Relaxed surfaces of Ge3Cd2TeS5 (Cc)

Miller indices refer to the conventional cell with roughly a = 12.2 Å, b = 8.3 Å, c = 12.5 Å, beta = 112.6°. A slab's termination, or an adsorbate's site, needn't be the most stable one. Unless it was free, the lattice is the bulk crystal's, which may come from another functional.

A (010) slab (12 Cd, 18 Ge, 30 S and 6 Te atoms), relaxed in r2SCAN:
66
Lattice="12.2443 0 0 5.0029 11.5987 0 0 0 29.6038" pbc="T T F"
S 11.722 8.955 7.865
Ge 9.812 10.282 7.923
Te 6.638 3.297 8.055
S 10.784 5.432 8.342
Ge 7.674 0.769 8.873
S 8.619 8.458 8.994
Ge 10.648 7.455 9.085
Cd 8.804 4.448 9.447
S 5.595 0.114 9.921
Cd 5.543 2.781 10.445
S 8.928 1.787 10.733
S 11.468 7.678 11.191
Cd 7.545 7.893 11.294
S 5.084 8.342 11.281
S 8.426 5.571 11.679
Cd 10.884 10.079 11.872
Te 12.237 4.066 11.986
Ge 15.071 10.255 12.026
S 4.261 5.083 12.638
Ge 1.739 0.486 12.7
Ge 7.973 1.553 12.726
S 5.838 2.312 12.849
Ge 10.498 6.127 12.819
Ge 4.281 7.283 12.993
S 14.498 8.199 13.143
Te 8.338 9.884 13.182
S 12.97 10.98 13.217
S 16.797 11.412 13.61
Ge 6.557 4.502 13.675
Cd 2.078 4.268 13.813
Cd 11.263 2.374 13.932
S 8.807 2.763 14.328
S 2.721 1.774 14.57
S 5.222 7.574 15.034
S 11.309 8.562 15.275
Cd 13.765 8.173 15.672
Cd 4.58 10.067 15.791
Ge 9.059 10.302 15.929
S 14.295 5.613 15.994
Te 5.836 4.085 16.422
S 10.469 5.18 16.387
S 11.997 2.399 16.461
Ge 1.78 1.484 16.611
Ge 7.997 0.327 16.785
S 8.34 8.112 16.754
Ge 4.241 6.285 16.904
Ge 10.474 7.352 16.877
S 6.762 10.883 16.966
Ge 12.569 4.456 17.577
Te 14.738 9.865 17.617
Cd 8.382 4.28 17.732
S 10.927 11.37 17.925
Cd 5.044 2.093 18.31
S 2.582 2.542 18.322
S 8.967 1.879 18.412
S 11.429 7.586 18.871
Cd 8.044 8.58 19.159
S 8.096 5.913 19.683
Cd 11.306 10.248 20.156
Ge 8.146 1.656 20.519
S 6.118 2.659 20.609
Ge 10.175 6.568 20.73
S 13.285 11.231 21.262
Te 9.139 9.097 21.549
S 9.22 3.155 21.739
Ge 7.311 4.483 21.681

A (110) slab (8 Cd, 12 Ge, 20 S and 4 Te atoms), relaxed in r2SCAN with the first 15 atoms held:
44
Lattice="7.3982 0 0 -3.2582 11.9339 0 0 0 27.6786" pbc="T T F"
Ge 4.443 3.938 11.526
S -0.786 8.719 11.517
Ge -1.106 10.91 11.587
S 2.158 3.202 11.709
Cd 1.236 5.474 12.416
S 0.487 11.844 12.753
S -2.83 11.455 12.9
Ge 1.624 1.437 13.804
Te 3.054 7.069 13.807
S -0.802 5.607 13.871
S 6.558 2.053 14.405
Ge 1.444 9.097 14.863
Ge -0.542 4.03 15.359
Ge 5.196 6.883 15.956
S 3.313 10.103 16.178
S 2.545 7.362 7.341
S 2.239 3.685 7.686
Ge 2.461 5.599 8.642
Ge 3.792 11.182 8.605
Ge 0.97 8.395 8.754
Te 5.628 2.077 9.497
Cd 0.994 2.562 9.509
S -1.509 11.763 9.523
S 4.348 5.689 9.934
S 0.789 6.32 9.978
S 2.821 9.699 10.14
Cd 4.267 7.899 11.31
Cd 5.814 0.104 11.395
Cd 5.68 0.622 16.321
Te 2.86 0.521 16.438
S 1.402 4.1 16.5
S 5.106 4.503 16.706
S 0.279 8.032 16.715
Cd -0.148 10.175 17.978
Ge 1.832 2.405 18.191
Cd 1.404 6.28 18.221
S 3.841 7.159 18.218
Ge 3.502 9.323 18.263
S 6.937 1.531 18.39
Cd -1.084 4.127 18.89
S -2.231 10.181 19.5
S 1.936 10.22 19.589
Ge 3.628 11.87 20.272
Te 0.447 5.4 20.618

A (111) slab (8 Cd, 12 Ge, 20 S and 4 Te atoms), relaxed in r2SCAN with the first 18 atoms held:
44
Lattice="7.3982 0 0 -0.5241 15.1094 0 0 0 25.8746" pbc="T T F"
Te 5.789 4.977 10.624
Ge 2.192 1.564 10.672
S 4.166 1.119 11.667
S -0.096 9.312 11.749
S 3.221 9.726 11.789
S 0.488 1.453 12.113
S 1.634 13.14 12.309
Ge 0.532 3.859 12.469
Ge 4.179 6.328 12.467
Ge 3.919 13.881 12.47
Ge 1.1 10.63 13.407
S 3.007 4.535 13.567
Cd 0.712 14.865 13.947
Cd 4.2 2.339 14.017
S 6.047 6.649 14.091
S 6.034 10.917 14.218
S 6.612 3.064 14.576
S 6.072 14.34 15.312
Ge 6.51 11.083 7.845
S 5.486 9.136 8.438
S 1.282 11.131 8.84
S 2.017 0.309 8.92
S 1.818 7.627 9.014
Cd 6.75 7.324 9.615
Cd 3.162 5.608 9.795
Te 5.063 13.184 9.875
S 1.684 3.65 9.994
Cd 0.451 13.513 10.094
Ge 1.67 9.479 10.301
Cd 5.277 10.57 10.672
Cd 5.054 8.818 15.321
Te 2.243 8.661 15.352
Ge 6.219 4.979 15.596
Cd 2.548 5.929 15.692
Te 2.909 0.827 15.922
Ge 6.126 12.222 16.029
S 0.486 5.221 17.048
S 4.61 5.183 17.124
S 0.618 11.81 17.091
S 4.226 12.31 17.124
Ge 4.541 14.672 17.191
S 6.226 8.648 17.552
Ge 1.013 9.616 17.787
Ge 6.296 6.474 18.466

A (11-1) slab (8 Cd, 12 Ge, 20 S and 4 Te atoms), relaxed in r2SCAN with the first 19 atoms held:
44
Lattice="7.3982 0 0 1.4058 12.2906 0 0 0 25.7255" pbc="T T F"
Ge 2.152 5.027 10.579
Ge 6.856 11.319 10.999
S 3.745 6.444 11.05
Ge 1.624 8.297 11.103
S 6.558 9.141 11.272
S 7.827 6.198 11.385
S 2.472 3.15 11.712
S 3.747 0.209 11.833
S 1.432 11.945 11.891
Cd 7.458 2.298 12.048
Cd 5.633 9.015 13.677
Te 2.814 8.91 13.832
Cd 4.495 0.914 14.23
Ge 4.703 5.285 14.315
Ge 1.709 11.432 14.318
Te 6.313 3.01 14.531
S 6.571 6.845 14.872
S 6.822 10.914 14.872
S 2.456 1.817 15.38
Te 5.956 7.241 7.443
S 2.774 9.158 7.397
Ge 7.6 3.261 7.789
Te 1.868 1.122 7.979
Cd 1.266 7.284 8.025
Cd 1.657 11.235 8.276
S 2.098 4.829 8.358
S 6.624 11.485 8.79
Ge 4.661 9.144 8.906
S 6.456 3.207 9.823
Cd 5.767 5.627 9.759
Ge 3.717 1.84 10.036
Ge 1.473 3.969 16.427
S 3.739 5.189 16.483
Cd 3.042 7.62 16.584
Ge 6.866 7.337 17.085
Ge 2.938 1.321 17.5
S 1.079 8.747 17.451
Ge 6.002 10.727 17.704
S 3.824 11.455 17.681
Cd 5.539 3.839 17.781
S 5.094 8.493 17.813
S 5.046 1.492 18.105
S 7.268 5.516 18.256
S 1.625 2.814 18.453
